Relaxed structures: Fd-3m HfW2(110) on Fm-3m Cu(110)

2 cells of HfW2(110) on 9 of Cu(110), with [001] along [1-1-4]; the film is strained by +0.2% and +0.2% in the plane and +0.0% along its normal. The learned potential PET-MAD placed the film on the substrate, for up to three pairs of terminations. DFT then relaxed up to 6 Å on each side of the interface, with the rest of the substrate held and the rest of the film rigid, and the same atoms of each slab alone.

The interface (90 Cu, 20 Hf and 40 W atoms), relaxed in r2SCAN+rVV10:
150
Lattice="2.5239 7.1388 0 -10.0957 3.5694 0 0 0 38.4" pbc="T T F"
Cu -3.782 1.783 7.049
Cu -1.258 1.783 7.049
Cu -8.83 5.352 7.049
Cu -6.306 5.352 7.049
Cu -3.782 5.352 7.049
Cu -1.258 5.352 7.049
Cu 1.266 5.352 7.049
Cu -6.306 8.921 7.049
Cu -3.782 8.921 7.049
Cu -10.092 3.568 8.184
Cu -7.568 3.568 8.184
Cu -5.044 3.568 8.184
Cu -2.52 3.568 8.184
Cu 0.004 3.568 8.184
Cu -7.568 7.137 8.184
Cu -5.044 7.137 8.184
Cu -2.52 7.137 8.184
Cu 0.004 7.137 8.184
Cu -3.781 1.785 9.482
Cu -1.257 1.785 9.482
Cu -8.829 5.354 9.482
Cu -6.305 5.354 9.482
Cu -3.781 5.354 9.482
Cu -1.257 5.354 9.482
Cu 1.267 5.354 9.482
Cu -6.305 8.924 9.482
Cu -3.781 8.924 9.482
Cu -10.094 3.569 10.717
Cu -7.57 3.569 10.717
Cu -5.046 3.569 10.717
Cu -2.523 3.569 10.717
Cu 0.001 3.569 10.717
Cu -7.57 7.139 10.717
Cu -5.046 7.139 10.717
Cu -2.523 7.139 10.717
Cu 0.001 7.139 10.717
Cu -3.786 1.785 11.955
Cu -1.262 1.785 11.955
Cu -8.834 5.354 11.955
Cu -6.31 5.354 11.955
Cu -3.786 5.354 11.955
Cu -1.262 5.354 11.955
Cu 1.262 5.354 11.955
Cu -6.31 8.924 11.955
Cu -3.786 8.923 11.955
Cu -10.082 3.578 13.239
Cu -7.567 3.566 13.229
Cu -5.061 3.558 13.219
Cu -2.539 3.586 13.188
Cu 0.002 3.596 13.216
Cu -7.581 7.145 13.23
Cu -5.054 7.133 13.225
Cu -2.527 7.112 13.238
Cu 0.006 7.128 13.189
Cu -3.825 1.742 14.45
Cu -1.245 1.818 14.415
Cu -8.837 5.387 14.499
Cu -6.337 5.377 14.473
Cu -3.814 5.362 14.483
Cu -1.263 5.362 14.529
Cu 1.286 5.378 14.489
Cu -3.8 8.85 14.497
Cu -6.304 8.914 14.476
Cu -2.595 3.534 15.618
Cu 0.055 7.196 15.632
Cu -5.151 3.521 15.688
Cu -7.609 3.562 15.715
Cu 0.029 3.668 15.731
Cu 0.006 0.041 15.79
Cu -5.07 7.054 15.823
Cu -7.561 7.23 15.808
Cu -2.501 7.01 15.884
Cu -3.819 1.903 16.933
Cu -1.197 1.957 16.854
Cu -6.455 5.284 16.945
Cu -3.927 5.098 16.992
Cu -8.825 5.54 16.994
Cu -3.805 8.764 16.988
Cu -6.251 8.985 16.953
Cu 1.211 5.449 17.077
Cu -1.513 4.85 17.273
Cu -0.722 6.948 17.798
Cu -5.222 3.27 18.345
Cu -7.602 3.488 18.291
Cu 0.114 0.424 18.377
Cu -2.896 6.706 18.47
Cu 0.028 3.647 18.643
Cu -2.283 1.716 18.837
Cu -7.306 8.098 18.795
Cu -5.315 5.836 18.864
W -3.08 4.046 19.396
W -8.11 5.62 19.536
W -4.461 8.445 19.502
W 0.827 6.384 19.566
W -1.193 5.215 20.745
Hf -1.543 8.364 20.776
Hf -0.819 2.062 20.909
Hf -5.947 3.908 20.879
W 1.322 4.257 20.912
W -3.717 6.143 20.86
W -6.242 7.014 20.925
Hf -6.536 10.097 20.877
W -3.069 3.882 22.099
W 0.689 6.542 22.15
W -4.332 8.368 22.149
W -8.13 5.625 22.177
W 0.068 0.737 23.52
W -2.456 1.649 23.478
W -4.963 2.543 23.487
W -7.494 3.423 23.523
Hf -0.257 3.873 23.509
Hf -5.276 5.659 23.516
Hf -2.133 6.552 23.482
Hf -7.185 8.336 23.532
W -3.081 3.873 24.839
W -8.129 5.658 24.839
W 0.705 6.55 24.839
W -4.343 8.335 24.839
Hf -0.873 2.088 26.175
Hf -5.921 3.873 26.175
W 1.336 4.319 26.175
W -1.188 5.211 26.175
W -3.712 6.104 26.175
W -6.235 6.996 26.175
Hf -1.504 8.335 26.175
Hf -6.552 10.119 26.175
W -3.082 3.867 27.491
W -8.13 5.652 27.491
W 0.707 6.555 27.492
W -4.341 8.34 27.492
W 0.074 0.748 28.857
W -2.449 1.642 28.857
W -4.974 2.533 28.857
W -7.497 3.426 28.857
Hf -0.229 3.9 28.852
Hf -5.277 5.685 28.852
Hf -2.146 6.517 28.852
Hf -7.194 8.302 28.852
W -3.079 3.865 30.248
W -8.127 5.65 30.248
W 0.707 6.553 30.249
W -4.341 8.337 30.249
Hf -0.853 2.141 31.323
Hf -5.901 3.925 31.323
Hf -1.527 8.276 31.324
Hf -6.574 10.06 31.324
W 1.345 4.319 31.401
W -1.185 5.213 31.401
W -3.703 6.103 31.401
W -6.233 6.997 31.401

The strained slab of Fd-3m HfW2(110) alone (20 Hf and 40 W atoms), relaxed in r2SCAN+rVV10:
60
Lattice="2.5239 7.1388 0 -10.0957 3.5694 0 0 0 25.6" pbc="T T F"
W -3.125 3.745 6.941
W -8.173 5.53 6.941
W 0.743 6.661 6.941
W -4.305 8.446 6.941
W 1.333 4.313 8.026
W -1.192 5.204 8.027
W -3.715 6.098 8.026
W -6.24 6.988 8.027
Hf -0.878 2.073 8.161
Hf -5.926 3.858 8.161
Hf -1.503 8.335 8.16
Hf -6.551 10.12 8.16
W -3.085 3.865 9.408
W -8.132 5.649 9.408
W 0.702 6.544 9.407
W -4.346 8.329 9.407
Hf -0.242 3.874 10.742
Hf -5.289 5.659 10.742
Hf -2.14 6.535 10.742
Hf -7.188 8.32 10.742
W 0.071 0.743 10.79
W -2.453 1.635 10.79
W -4.977 2.527 10.79
W -7.501 3.42 10.79
W -3.084 3.866 12.096
W -8.132 5.651 12.096
W 0.702 6.543 12.095
W -4.346 8.328 12.095
Hf -0.876 2.081 13.431
Hf -5.923 3.866 13.431
W 1.333 4.312 13.431
W -1.19 5.204 13.431
W -3.715 6.097 13.431
W -6.238 6.989 13.431
Hf -1.507 8.328 13.431
Hf -6.555 10.112 13.431
W -3.085 3.86 14.748
W -8.133 5.645 14.748
W 0.704 6.548 14.749
W -4.344 8.333 14.749
W 0.071 0.741 16.113
W -2.452 1.635 16.113
W -4.977 2.526 16.113
W -7.499 3.42 16.113
Hf -0.232 3.893 16.108
Hf -5.28 5.678 16.108
Hf -2.149 6.51 16.108
Hf -7.196 8.295 16.108
W -3.082 3.858 17.504
W -8.13 5.643 17.504
W 0.704 6.546 17.505
W -4.343 8.33 17.505
Hf -0.856 2.134 18.58
Hf -5.904 3.918 18.58
Hf -1.529 8.269 18.58
Hf -6.577 10.054 18.58
W 1.342 4.312 18.657
W -1.188 5.206 18.657
W -3.706 6.096 18.657
W -6.235 6.991 18.657

The interface (90 Cu, 20 Hf and 40 W atoms), relaxed in r2SCAN+rVV10:
150
Lattice="2.5239 7.1388 0 -10.0957 3.5694 0 0 0 38.4" pbc="T T F"
Cu -3.782 1.783 6.637
Cu -1.258 1.783 6.637
Cu -8.83 5.352 6.637
Cu -6.306 5.352 6.637
Cu -3.782 5.352 6.637
Cu -1.258 5.352 6.637
Cu 1.266 5.352 6.637
Cu -6.306 8.921 6.637
Cu -3.782 8.921 6.637
Cu -10.092 3.568 7.772
Cu -7.568 3.568 7.772
Cu -5.044 3.568 7.772
Cu -2.52 3.568 7.772
Cu 0.004 3.568 7.772
Cu -7.568 7.137 7.772
Cu -5.044 7.137 7.772
Cu -2.52 7.137 7.772
Cu 0.004 7.137 7.772
Cu -3.781 1.785 9.069
Cu -1.257 1.785 9.069
Cu -8.829 5.354 9.069
Cu -6.305 5.354 9.069
Cu -3.781 5.354 9.069
Cu -1.257 5.354 9.069
Cu 1.267 5.354 9.069
Cu -6.305 8.924 9.069
Cu -3.781 8.924 9.069
Cu -10.094 3.569 10.304
Cu -7.57 3.569 10.304
Cu -5.046 3.569 10.304
Cu -2.523 3.569 10.304
Cu 0.001 3.569 10.304
Cu -7.57 7.139 10.304
Cu -5.046 7.139 10.304
Cu -2.523 7.139 10.304
Cu 0.001 7.139 10.304
Cu -3.786 1.785 11.543
Cu -1.262 1.785 11.543
Cu -8.834 5.354 11.543
Cu -6.31 5.354 11.543
Cu -3.786 5.354 11.543
Cu -1.262 5.354 11.543
Cu 1.262 5.354 11.543
Cu -6.31 8.924 11.543
Cu -3.786 8.923 11.543
Cu -7.58 3.573 12.832
Cu -5.041 3.565 12.803
Cu -2.526 3.551 12.813
Cu -0.005 3.567 12.787
Cu -7.581 7.145 12.789
Cu -5.058 7.144 12.795
Cu -2.529 7.144 12.803
Cu -0.008 7.126 12.823
Cu -7.575 10.689 12.826
Cu -1.265 1.742 14.04
Cu -6.32 5.34 14.044
Cu -3.782 8.946 14.022
Cu -3.785 1.761 14.12
Cu -8.86 5.338 14.079
Cu -3.787 5.347 14.055
Cu 1.257 5.346 14.101
Cu -1.293 5.352 14.053
Cu -6.301 8.942 14.109
Cu -2.582 3.506 15.339
Cu -5.059 3.583 15.321
Cu -0.072 3.622 15.259
Cu -7.558 7.141 15.252
Cu -2.492 7.147 15.314
Cu -5.024 7.173 15.271
Cu -0.018 7.048 15.372
Cu -7.573 10.605 15.398
Cu -7.612 3.607 15.457
Cu -3.717 8.915 16.447
Cu -1.306 1.687 16.458
Cu -1.499 5.24 16.549
Cu -3.848 5.425 16.522
Cu -8.996 5.548 16.537
Cu -6.332 5.514 16.5
Cu -6.206 8.788 16.739
Cu -3.703 1.85 16.845
Cu 1.409 4.975 16.79
Cu -0.361 3.534 17.77
Cu -5.053 3.762 17.782
Cu -0.061 6.506 17.762
Cu -5.071 6.995 17.932
Cu -2.501 7.279 17.865
Cu -7.474 10.464 17.862
Cu -7.68 4.401 17.985
Cu -8.127 6.803 18.69
Cu -3.043 4.918 18.816
W -4.333 9.459 18.808
W -1.724 1.325 18.907
W 1.307 5.734 19.954
W -6.326 8.327 19.966
Hf -4.073 2.506 20.122
Hf -5.97 5.18 20.079
W -1.229 6.596 20.075
W -3.763 7.341 20.142
Hf -9.147 4.397 20.194
Hf -0.897 3.554 20.288
W -8.144 7.078 21.347
W -1.854 0.789 21.4
W -6.928 2.541 21.399
W -3.118 5.232 21.424
W -5.023 3.885 22.732
W -7.537 4.804 22.722
Hf -5.344 7.015 22.724
Hf -2.186 7.906 22.749
Hf -7.224 9.688 22.712
W 0.045 2.129 22.775
W -2.491 3.003 22.786
Hf -0.267 5.253 22.756
W -1.854 0.769 24.093
W -6.915 2.557 24.076
W -3.127 5.237 24.105
W -8.158 7.033 24.08
Hf -4.067 2.56 25.425
Hf -0.912 3.453 25.425
Hf -9.115 4.345 25.425
Hf -5.96 5.237 25.425
W 1.297 5.683 25.425
W -1.226 6.576 25.425
W -3.751 7.468 25.425
W -6.274 8.36 25.425
W -1.856 0.781 26.742
W -6.904 2.565 26.742
W -3.117 5.244 26.752
W -8.165 7.029 26.752
W 0.057 2.134 28.085
W -2.491 3.036 28.087
W -4.99 3.919 28.085
W -7.539 4.821 28.087
Hf -0.279 5.238 28.131
Hf -5.326 7.022 28.131
Hf -2.183 7.881 28.108
Hf -7.231 9.666 28.108
W -1.853 0.785 29.373
W -6.901 2.569 29.373
W -3.113 5.243 29.547
W -8.161 7.028 29.547
Hf -0.934 3.388 30.645
Hf -5.982 5.172 30.645
Hf -4.093 2.481 30.654
Hf -9.141 4.265 30.654
W 1.314 5.664 30.756
W -1.243 6.566 30.759
W -3.734 7.448 30.756
W -6.291 8.351 30.759
W -1.844 0.82 31.832
W -6.891 2.604 31.832

The strained slab of Fd-3m HfW2(110) alone (20 Hf and 40 W atoms), relaxed in r2SCAN+rVV10:
60
Lattice="2.5239 7.1388 0 -10.0957 3.5694 0 0 0 25.92" pbc="T T F"
W -1.859 0.771 6.512
W -6.907 2.556 6.512
W 1.297 5.634 7.621
W -1.258 6.537 7.621
W -3.751 7.419 7.621
W -6.306 8.322 7.621
Hf -4.105 2.453 7.732
Hf -0.943 3.364 7.716
Hf -9.153 4.237 7.732
Hf -5.991 5.149 7.716
W -3.118 5.244 8.877
W -8.165 7.029 8.877
W -1.876 0.725 8.992
W -6.924 2.51 8.992
W 0.03 2.087 10.291
W -2.502 2.983 10.291
W -5.018 3.872 10.291
W -7.55 4.768 10.291
Hf -0.293 5.203 10.264
Hf -5.341 6.987 10.264
Hf -2.192 7.863 10.289
Hf -7.24 9.648 10.289
W -1.871 0.741 11.642
W -6.919 2.525 11.642
W -3.127 5.216 11.615
W -8.175 7.001 11.615
Hf -4.077 2.531 12.962
Hf -0.922 3.423 12.962
Hf -9.125 4.316 12.962
Hf -5.97 5.208 12.962
W 1.286 5.654 12.962
W -1.237 6.546 12.962
W -3.762 7.439 12.962
W -6.285 8.331 12.962
W -1.867 0.751 14.279
W -6.914 2.536 14.279
W -3.128 5.215 14.289
W -8.176 7 14.289
W 0.047 2.105 15.623
W -2.501 3.007 15.624
W -5.001 3.89 15.623
W -7.549 4.791 15.624
Hf -2.194 7.852 15.645
Hf -7.242 9.637 15.645
Hf -0.289 5.208 15.668
Hf -5.337 6.993 15.668
W -1.864 0.755 16.91
W -6.912 2.54 16.91
W -3.124 5.214 17.084
W -8.172 6.999 17.084
Hf -4.104 2.451 18.191
Hf -0.945 3.358 18.182
Hf -9.151 4.236 18.191
Hf -5.993 5.143 18.182
W 1.304 5.635 18.294
W -1.254 6.537 18.297
W -3.744 7.419 18.294
W -6.301 8.322 18.297
W -1.854 0.79 19.369
W -6.902 2.575 19.369

The interface (90 Cu, 20 Hf and 40 W atoms), relaxed in r2SCAN+rVV10:
150
Lattice="2.5239 7.1388 0 -10.0957 3.5694 0 0 0 38.4" pbc="T T F"
Cu -3.782 1.783 6.854
Cu -1.258 1.783 6.854
Cu -8.83 5.352 6.854
Cu -6.306 5.352 6.854
Cu -3.782 5.352 6.854
Cu -1.258 5.352 6.854
Cu 1.266 5.352 6.854
Cu -6.306 8.921 6.854
Cu -3.782 8.921 6.854
Cu -10.092 3.568 7.989
Cu -7.568 3.568 7.989
Cu -5.044 3.568 7.989
Cu -2.52 3.568 7.989
Cu 0.004 3.568 7.989
Cu -7.568 7.137 7.989
Cu -5.044 7.137 7.989
Cu -2.52 7.137 7.989
Cu 0.004 7.137 7.989
Cu -3.781 1.785 9.287
Cu -1.257 1.785 9.287
Cu -8.829 5.354 9.287
Cu -6.305 5.354 9.287
Cu -3.781 5.354 9.287
Cu -1.257 5.354 9.287
Cu 1.267 5.354 9.287
Cu -6.305 8.924 9.287
Cu -3.781 8.924 9.287
Cu -10.094 3.569 10.522
Cu -7.57 3.569 10.522
Cu -5.046 3.569 10.522
Cu -2.523 3.569 10.522
Cu 0.001 3.569 10.522
Cu -7.57 7.139 10.522
Cu -5.046 7.139 10.522
Cu -2.523 7.139 10.522
Cu 0.001 7.139 10.522
Cu -3.786 1.785 11.76
Cu -1.262 1.785 11.76
Cu -8.834 5.354 11.76
Cu -6.31 5.354 11.76
Cu -3.786 5.354 11.76
Cu -1.262 5.354 11.76
Cu 1.262 5.354 11.76
Cu -6.31 8.924 11.76
Cu -3.786 8.923 11.76
Cu -7.559 3.569 12.994
Cu -2.528 3.571 13.016
Cu -0.012 3.566 13.036
Cu -7.572 7.138 12.985
Cu -5.037 7.142 13.037
Cu -2.522 7.137 13.016
Cu 2.51 7.138 12.993
Cu -5.044 3.565 13.064
Cu -0.006 7.142 13.063
Cu -8.839 5.345 14.225
Cu -6.307 8.932 14.224
Cu -3.788 1.784 14.314
Cu -1.292 1.775 14.332
Cu -1.257 5.349 14.309
Cu 1.234 5.345 14.297
Cu -6.285 5.362 14.298
Cu -3.794 5.358 14.308
Cu -3.759 8.931 14.335
Cu -7.574 7.138 15.429
Cu -7.524 3.561 15.457
Cu -2.546 3.557 15.495
Cu -2.507 7.149 15.497
Cu 2.472 7.147 15.456
Cu -0.033 3.508 15.586
Cu -5.019 7.198 15.588
Cu -5.042 3.588 15.692
Cu -0.011 7.117 15.689
Cu -8.813 5.287 16.648
Cu -6.336 8.99 16.645
Cu -3.79 1.781 16.831
Cu -1.289 5.219 16.845
Cu 1.17 5.256 16.816
Cu -6.222 5.452 16.819
Cu -3.759 5.481 16.842
Cu -1.29 1.795 17.009
Cu -3.763 8.907 17.022
Cu -7.576 7.139 17.803
Cu -2.682 3.533 17.896
Cu -7.496 3.68 17.874
Cu 2.441 7.028 17.873
Cu -2.367 7.161 17.899
Cu -4.907 4.09 18.433
Cu -0.14 6.626 18.425
Cu 0.507 2.624 18.674
Cu -5.578 8.104 18.681
W -3.796 1.789 19.699
W -1.262 1.056 19.862
W -6.325 2.528 19.866
Hf 1.637 5.013 19.92
Hf -6.699 5.705 19.922
W -8.841 3.576 20.003
Hf -1.477 4.128 19.985
Hf -3.591 6.598 19.985
W -4.437 3.964 21.105
W -0.625 6.758 21.102
W 0.627 2.267 21.201
W -5.692 8.456 21.205
Hf -2.213 2.251 22.486
Hf -7.263 3.99 22.53
W 0.012 4.519 22.516
W -2.532 5.361 22.489
W -5.076 6.203 22.518
Hf 2.199 6.731 22.529
W -7.58 7.145 22.53
Hf -2.851 8.47 22.487
W -4.418 4.002 23.842
W -0.645 6.72 23.84
W 0.617 2.25 23.876
W -5.682 8.47 23.877
W -1.269 0.898 25.193
W -3.794 1.791 25.193
W -6.317 2.683 25.193
W -8.842 3.576 25.193
Hf -1.586 4.022 25.193
Hf 1.569 4.914 25.193
Hf -6.634 5.806 25.193
Hf -3.479 6.699 25.193
W 0.622 2.237 26.529
W -4.425 4.022 26.529
W -0.639 6.699 26.529
W -5.687 8.483 26.529
W -0.007 4.468 27.843
W -2.53 5.36 27.842
W -5.055 6.253 27.843
W -7.578 7.144 27.842
Hf -2.216 2.235 27.905
Hf -7.264 4.019 27.905
Hf 2.202 6.701 27.905
Hf -2.846 8.486 27.905
W 0.629 2.247 29.217
W -4.419 4.032 29.217
W -0.64 6.689 29.217
W -5.687 8.473 29.217
Hf -1.588 4.008 30.477
Hf 1.576 4.924 30.479
Hf -6.636 5.793 30.477
Hf -3.472 6.708 30.479
W -1.263 0.896 30.624
W -3.792 1.785 30.622
W -6.311 2.681 30.624
W -8.84 3.57 30.622
W 0.683 2.383 31.679
W -4.365 4.168 31.679
W -0.688 6.552 31.681
W -5.735 8.337 31.681

The strained slab of Fd-3m HfW2(110) alone (20 Hf and 40 W atoms), relaxed in r2SCAN+rVV10:
60
Lattice="2.5239 7.1388 0 -10.0957 3.5694 0 0 0 25.6" pbc="T T F"
W -1.272 0.897 6.934
W -3.797 1.788 6.934
W -6.32 2.682 6.934
W -8.845 3.573 6.934
Hf -1.611 3.956 7.005
Hf 1.589 4.976 7.005
Hf -6.659 5.741 7.005
Hf -3.459 6.761 7.005
W 0.613 2.215 8.135
W -4.435 3.999 8.135
W -0.634 6.718 8.135
W -5.682 8.502 8.135
Hf -2.229 2.209 9.491
Hf -7.277 3.993 9.491
W -0.011 4.466 9.488
W -2.535 5.358 9.488
W -5.059 6.251 9.488
Hf 2.207 6.723 9.491
W -7.583 7.143 9.488
Hf -2.841 8.508 9.491
W 0.621 2.238 10.845
W -4.427 4.023 10.845
W -0.643 6.694 10.845
W -5.691 8.479 10.845
W -1.273 0.897 12.17
W -3.797 1.789 12.17
W -6.321 2.681 12.17
W -8.845 3.574 12.17
Hf -1.589 4.02 12.17
Hf 1.566 4.912 12.17
Hf -6.637 5.805 12.17
Hf -3.482 6.697 12.17
W 0.619 2.236 13.506
W -4.429 4.02 13.506
W -0.642 6.697 13.505
W -5.69 8.482 13.505
W -0.01 4.466 14.819
W -2.533 5.358 14.819
W -5.058 6.251 14.819
W -7.581 7.142 14.819
Hf -2.22 2.233 14.882
Hf -7.268 4.018 14.882
Hf 2.199 6.699 14.882
Hf -2.849 8.484 14.882
W 0.626 2.245 16.194
W -4.422 4.03 16.194
W -0.643 6.687 16.194
W -5.691 8.472 16.194
Hf -1.591 4.006 17.454
Hf 1.572 4.922 17.456
Hf -6.639 5.791 17.454
Hf -3.475 6.707 17.456
W -1.267 0.894 17.601
W -3.795 1.783 17.598
W -6.315 2.679 17.601
W -8.843 3.568 17.598
W 0.68 2.381 18.655
W -4.368 4.166 18.655
W -0.691 6.55 18.658
W -5.739 8.335 18.658
